Relaxed structures from a DFT study of one Fe atom on free-standing monolayer 1H-MoS2 with three empty S columns about one ring

They can include metastable forms and reference structures, such as a clean host or a free molecule. Learned potentials proposed many of the starting structures, and made any amorphous part.

A slab (FeMo27S48, net moment 2 μB), relaxed in r2SCAN+rVV10:
76
Lattice="14.2758 8.2421 0 -14.2758 8.2421 0 0 0 17" pbc="T T F"
S 0.039 3.402 6.886
S -3.134 3.586 6.94
S -11.408 6.59 6.929
S 9.589 9.148 6.933
S -9.617 9.177 6.949
S -2.915 14.773 6.939
S 3.163 3.582 6.952
S -6.366 3.679 6.966
S -1.567 6.318 6.979
S 1.592 6.346 6.967
S -4.769 6.401 6.967
S 4.777 6.411 6.963
S 8.015 6.441 6.978
S -8.023 6.452 6.977
S -3.151 9.149 6.971
S 0.004 9.14 6.973
S -6.349 9.169 6.965
S 3.152 9.172 6.969
S 6.341 9.18 6.965
S -7.902 11.918 6.965
S -4.691 11.941 6.975
S -1.515 11.987 6.975
S 1.507 12.008 6.973
S 4.672 11.974 6.98
Mo 0.313 1.632 8.406
Mo 3.063 1.78 8.494
Mo -1.54 4.42 8.499
Mo 1.577 4.465 8.496
Mo -7.984 4.613 8.514
Mo -4.745 4.557 8.507
Mo 4.769 4.566 8.51
Mo -6.378 7.334 8.515
Mo -3.16 7.29 8.518
Mo 0.011 7.275 8.515
Mo 3.173 7.31 8.516
Mo 6.376 7.34 8.515
Mo -9.667 7.387 8.513
Mo 9.656 7.364 8.513
Mo -12.855 7.475 8.509
Mo 11.161 10.023 8.487
Mo -7.953 10.083 8.51
Mo -4.737 10.084 8.519
Mo -1.566 10.085 8.521
Mo 1.563 10.101 8.521
Mo 4.732 10.108 8.517
Mo 7.952 10.077 8.503
Mo -6.296 12.84 8.517
Mo -3.085 12.896 8.521
Mo 3.047 12.934 8.523
Mo -0.016 12.982 8.522
Mo -1.331 15.462 8.519
S 3.152 3.573 10.048
S -6.363 3.675 10.049
S -1.562 6.301 10.047
Fe -1.334 0.968 10.114
S 0.053 3.292 10.065
S -3.122 3.565 10.055
S 1.589 6.328 10.053
S -4.769 6.393 10.061
S 4.777 6.405 10.064
S 8.016 6.443 10.053
S -8.025 6.454 10.052
S -11.401 6.598 10.106
S -3.152 9.146 10.068
S 0.003 9.134 10.066
S -9.628 9.184 10.058
S -6.357 9.169 10.065
S 3.155 9.168 10.067
S 6.35 9.183 10.06
S 9.606 9.167 10.056
S -7.908 11.915 10.06
S -4.696 11.941 10.064
S -1.517 11.983 10.066
S 1.508 12.006 10.07
S 4.678 11.973 10.056
S -2.9 14.771 10.107

A slab (FeMo27S48, net moment 2 μB), relaxed in r2SCAN+rVV10:
76
Lattice="14.2758 8.2421 0 -14.2758 8.2421 0 0 0 17" pbc="T T F"
S -0.012 3.312 6.929
S -3.147 3.572 6.948
S -11.345 6.58 6.932
S 11.301 6.581 6.885
S 9.584 9.196 6.95
S -1.549 11.985 6.936
S 1.548 11.98 6.931
S 3.114 3.552 6.969
S -6.379 3.689 6.962
S 6.348 3.682 6.969
S -1.586 6.315 6.974
S 1.56 6.308 6.978
S -4.775 6.407 6.962
S 4.746 6.394 6.966
S -8.005 6.458 6.971
S 7.974 6.455 6.964
S -0.013 9.138 6.963
S -9.632 9.187 6.97
S -6.357 9.188 6.967
S -3.168 9.161 6.963
S 3.145 9.151 6.962
S 6.326 9.181 6.96
S -4.699 11.975 6.975
S 4.68 11.97 6.975
Mo 12.696 7.695 8.411
Mo -0.049 1.617 8.511
Mo -1.573 4.425 8.511
Mo 1.542 4.421 8.521
Mo -7.982 4.619 8.513
Mo -4.765 4.562 8.508
Mo 4.737 4.553 8.518
Mo 7.96 4.621 8.511
Mo -6.374 7.346 8.515
Mo -3.172 7.3 8.512
Mo -0.013 7.27 8.511
Mo 3.146 7.294 8.514
Mo 6.348 7.342 8.513
Mo -9.635 7.373 8.516
Mo 9.61 7.382 8.494
Mo -12.734 7.611 8.511
Mo -11.243 9.988 8.518
Mo 11.194 10.009 8.493
Mo -7.961 10.093 8.517
Mo -4.743 10.109 8.514
Mo -1.583 10.103 8.503
Mo 1.563 10.098 8.5
Mo 4.721 10.102 8.512
Mo 7.928 10.096 8.507
Mo -3.07 12.947 8.495
Mo 0.004 12.907 8.482
Mo 3.06 12.931 8.509
S -1.586 6.314 10.049
S 7.99 6.46 10.05
S -0.012 9.144 10.046
S 9.595 9.192 10.045
S -4.686 11.987 10.043
S -1.536 12.006 10.05
S 4.677 11.971 10.049
S -0.022 3.318 10.105
S -3.149 3.561 10.056
S 3.116 3.553 10.067
S -6.375 3.685 10.057
S 6.354 3.685 10.062
S 1.559 6.314 10.053
S -4.772 6.401 10.061
S 4.748 6.398 10.064
S -8.003 6.454 10.059
S -11.354 6.598 10.102
S 11.382 6.645 10.065
S -9.628 9.186 10.062
S -6.354 9.188 10.064
S -3.161 9.165 10.058
S 3.138 9.158 10.057
S 6.331 9.184 10.061
S 1.522 11.988 10.052
Fe -0.161 14.86 10.115

A slab (FeMo27S48), relaxed in r2SCAN+rVV10:
76
Lattice="14.2758 8.2421 0 -14.2758 8.2421 0 0 0 17" pbc="T T F"
S -11.235 6.585 6.867
S 11.313 6.617 6.94
S -0.029 3.309 6.995
S -3.144 3.57 7.007
S 3.127 3.555 6.993
S -6.369 3.694 7.004
S 6.366 3.702 6.998
S -1.577 6.312 7.022
S 1.566 6.305 7.017
S -4.754 6.407 7.004
S 4.752 6.407 6.999
S -7.95 6.459 6.986
S 7.975 6.471 7.004
S -0.003 9.137 7.001
S -9.558 9.204 6.963
S -6.326 9.198 6.994
S -3.157 9.159 7
S 3.149 9.157 6.998
S 6.328 9.195 7
S 9.582 9.209 7
S -4.691 11.989 7.008
S -1.561 11.98 6.97
S 1.537 11.981 6.965
S 4.687 11.979 6.999
Mo -12.616 7.758 8.332
Mo -7.975 4.633 8.543
Mo 4.749 4.563 8.546
Mo 7.968 4.635 8.548
Mo 3.152 7.299 8.55
Mo -9.575 7.385 8.507
Mo -6.35 7.357 8.549
Mo 9.601 7.395 8.541
Mo 12.681 7.722 8.498
Mo -11.176 9.951 8.52
Mo -7.925 10.111 8.542
Mo -4.727 10.119 8.548
Mo -1.576 10.105 8.537
Mo 1.57 10.107 8.535
Mo 4.72 10.117 8.545
Mo -0.008 12.892 8.519
Mo -3.068 12.951 8.537
Mo 3.058 12.952 8.513
Mo -0.166 1.576 8.572
Mo -1.573 4.43 8.57
Mo 1.552 4.416 8.556
Mo -4.762 4.569 8.558
Mo -3.16 7.305 8.556
Mo -0.003 7.272 8.552
Mo 6.348 7.356 8.551
Mo 11.18 10.011 8.562
Mo 7.922 10.108 8.554
S -11.389 6.671 10.04
Fe 0.189 14.998 10.03
S -0.019 3.328 10.133
S 3.136 3.538 10.084
S -3.154 3.57 10.119
S -6.382 3.7 10.1
S 6.364 3.698 10.093
S -1.577 6.325 10.098
S 1.57 6.309 10.089
S -4.762 6.413 10.107
S 4.752 6.403 10.099
S -7.99 6.469 10.085
S 7.983 6.469 10.094
S 11.346 6.636 10.106
S -9.579 9.181 10.084
S -6.333 9.202 10.098
S -3.15 9.173 10.096
S -0.001 9.152 10.084
S 3.142 9.169 10.091
S 6.321 9.198 10.102
S 9.575 9.193 10.108
S -4.682 11.994 10.081
S -1.54 11.999 10.084
S 1.533 12.013 10.082
S 4.663 12.002 10.071

A slab (FeMo27S48, net moment 2 μB), relaxed in r2SCAN+rVV10:
76
Lattice="14.2758 8.2421 0 -14.2758 8.2421 0 0 0 17" pbc="T T F"
S -0.001 3.299 6.924
S -11.316 6.567 6.897
S 11.317 6.568 6.9
S -1.549 11.973 6.928
S 1.546 11.973 6.928
S -3.131 3.55 6.953
S 3.129 3.551 6.952
S -6.364 3.674 6.961
S 6.363 3.674 6.961
S -1.573 6.3 6.972
S 1.571 6.3 6.971
S -7.987 6.444 6.962
S -4.76 6.389 6.96
S 4.759 6.39 6.959
S 7.986 6.445 6.962
S -3.157 9.145 6.958
S -0.001 9.128 6.958
S 3.155 9.145 6.958
S -9.606 9.181 6.954
S -6.341 9.173 6.958
S 6.34 9.173 6.959
S 9.606 9.18 6.955
S -4.691 11.961 6.97
S 4.689 11.96 6.97
Mo -12.71 7.648 8.443
Mo -0.001 1.603 8.506
Mo -1.558 4.41 8.512
Mo 1.556 4.41 8.511
Mo -4.751 4.546 8.508
Mo 4.75 4.546 8.508
Mo -7.971 4.609 8.507
Mo 7.969 4.609 8.507
Mo -6.361 7.333 8.509
Mo -3.159 7.285 8.509
Mo -0.001 7.26 8.506
Mo 3.157 7.286 8.508
Mo 6.359 7.333 8.509
Mo -9.621 7.366 8.498
Mo 9.62 7.365 8.499
Mo 12.71 7.644 8.45
Mo -11.218 9.986 8.499
Mo 11.217 9.986 8.5
Mo -7.944 10.083 8.506
Mo -4.732 10.094 8.508
Mo -1.574 10.091 8.497
Mo 1.572 10.091 8.497
Mo 4.73 10.094 8.508
Mo 7.942 10.083 8.507
Mo -3.066 12.928 8.496
Mo -0.002 12.9 8.478
Mo 3.064 12.929 8.495
S -1.573 6.302 10.046
S 1.571 6.302 10.046
S -7.997 6.446 10.049
S 7.995 6.446 10.05
S -0.001 9.134 10.041
S -9.611 9.177 10.048
S 9.61 9.177 10.049
S -4.682 11.968 10.041
S -1.531 11.987 10.045
S 1.528 11.988 10.045
S 4.68 11.968 10.041
S -0.001 3.305 10.1
S -3.133 3.544 10.057
S 3.131 3.544 10.056
S -6.365 3.674 10.055
S 6.363 3.674 10.054
S -4.76 6.388 10.058
S 4.758 6.388 10.058
S -11.371 6.613 10.071
S 11.367 6.611 10.074
S -6.342 9.175 10.058
S -3.15 9.151 10.052
S 3.148 9.151 10.052
S 6.34 9.175 10.058
Fe 0.008 14.872 10.103

A slab (FeMo27S48, net moment 2 μB), relaxed in r2SCAN+rVV10:
76
Lattice="14.2758 8.2421 0 -14.2758 8.2421 0 0 0 17" pbc="T T F"
S 0.03 3.397 6.901
S -3.132 3.596 6.928
S -11.417 6.592 6.924
S 9.596 9.157 6.928
S -2.928 14.758 6.898
S 3.148 3.574 6.955
S -6.371 3.678 6.958
S 6.364 3.673 6.961
S -1.572 6.323 6.969
S 1.589 6.344 6.963
S -4.778 6.402 6.957
S 4.774 6.406 6.959
S 8.014 6.441 6.969
S -8.033 6.454 6.971
S -3.161 9.146 6.958
S 0.001 9.135 6.961
S -9.636 9.177 6.954
S -6.362 9.169 6.959
S 3.154 9.167 6.959
S 6.342 9.178 6.957
S -4.7 11.936 6.962
S -1.522 11.969 6.954
S 1.51 11.997 6.952
S 4.67 11.972 6.971
Mo -1.297 15.422 8.446
Mo 0.267 1.655 8.452
Mo -3.104 1.793 8.478
Mo 3.04 1.776 8.501
Mo -1.546 4.433 8.496
Mo 1.569 4.469 8.499
Mo -7.988 4.612 8.506
Mo -4.75 4.558 8.496
Mo 4.761 4.563 8.507
Mo -6.387 7.334 8.508
Mo -3.168 7.292 8.508
Mo 0.007 7.277 8.507
Mo 3.171 7.309 8.509
Mo 6.377 7.339 8.508
Mo -12.886 7.439 8.506
Mo -9.678 7.385 8.512
Mo 9.665 7.364 8.495
Mo -7.963 10.083 8.508
Mo -4.745 10.083 8.509
Mo -1.571 10.078 8.507
Mo 1.563 10.096 8.508
Mo 4.731 10.106 8.508
Mo 7.953 10.076 8.496
Mo -6.299 12.839 8.507
Mo -3.086 12.89 8.498
Mo 3.041 12.93 8.511
Mo -0.018 12.962 8.499
S -3.13 3.573 10.045
S 3.143 3.573 10.049
S -6.365 3.675 10.041
S -1.57 6.312 10.041
S 8.025 6.446 10.041
S -8.031 6.452 10.046
S 9.617 9.165 10.044
S -4.695 11.943 10.05
S -1.523 11.975 10.048
S 4.673 11.971 10.046
S 0.041 3.334 10.074
S 6.365 3.674 10.055
S 1.585 6.336 10.05
S -4.776 6.393 10.052
S 4.776 6.404 10.058
S -11.412 6.588 10.1
Fe 12.872 9.042 10.102
S -3.159 9.145 10.058
S 0 9.135 10.054
S -9.639 9.182 10.057
S -6.363 9.169 10.058
S 3.154 9.168 10.058
S 6.351 9.181 10.052
S 1.504 11.998 10.056
S -2.864 14.782 10.072

A slab (FeMo27S48, net moment 2 μB), relaxed in r2SCAN+rVV10:
76
Lattice="14.2758 8.2421 0 -14.2758 8.2421 0 0 0 17" pbc="T T F"
S 0.044 3.385 6.913
S -3.115 3.591 6.93
S -11.399 6.581 6.926
S 9.615 9.151 6.932
S -2.912 14.747 6.893
S 3.16 3.562 6.961
S -6.354 3.668 6.961
S -1.555 6.315 6.973
S 1.605 6.333 6.967
S -8.018 6.445 6.974
S -4.762 6.395 6.96
S 4.791 6.395 6.963
S 8.032 6.433 6.973
S -3.147 9.137 6.96
S 0.017 9.124 6.962
S -9.623 9.169 6.96
S -6.348 9.161 6.963
S 3.172 9.155 6.961
S 6.36 9.168 6.961
S -7.897 11.906 6.965
S -4.685 11.927 6.964
S -1.506 11.956 6.953
S 1.529 11.984 6.951
S 4.688 11.961 6.973
Mo -1.267 15.404 8.432
Mo 0.269 1.65 8.474
Mo -3.086 1.79 8.482
Mo 3.051 1.765 8.507
Mo -1.531 4.427 8.502
Mo 1.584 4.461 8.506
Mo -7.972 4.603 8.508
Mo -4.734 4.551 8.499
Mo 4.777 4.553 8.512
Mo -6.371 7.325 8.511
Mo -3.152 7.284 8.51
Mo 0.023 7.268 8.511
Mo 3.188 7.299 8.513
Mo 6.394 7.329 8.511
Mo -9.662 7.375 8.515
Mo 9.685 7.357 8.496
Mo -7.948 10.074 8.513
Mo -4.729 10.074 8.512
Mo -1.555 10.068 8.508
Mo 1.58 10.086 8.509
Mo 4.748 10.096 8.51
Mo 7.97 10.067 8.5
Mo -6.282 12.831 8.51
Mo -3.068 12.88 8.497
Mo 0 12.946 8.497
Mo 3.058 12.919 8.511
Mo 1.4 15.658 8.507
S -3.116 3.568 10.049
S -6.349 3.666 10.043
S -1.555 6.307 10.045
S -8.015 6.442 10.049
S 8.045 6.438 10.043
S 9.636 9.156 10.048
S -1.506 11.964 10.048
S 4.689 11.961 10.048
S 0.056 3.338 10.084
S 3.158 3.562 10.055
S 1.602 6.329 10.055
S -4.761 6.385 10.055
S 4.793 6.395 10.061
Fe 12.858 8.989 10.107
S -3.143 9.137 10.06
S 0.017 9.126 10.056
S -9.626 9.172 10.061
S -6.347 9.161 10.061
S 3.17 9.158 10.06
S 6.368 9.172 10.055
S -7.894 11.908 10.058
S -4.676 11.936 10.051
S 1.521 11.987 10.057
S -2.834 14.777 10.069
S 2.878 14.818 10.101
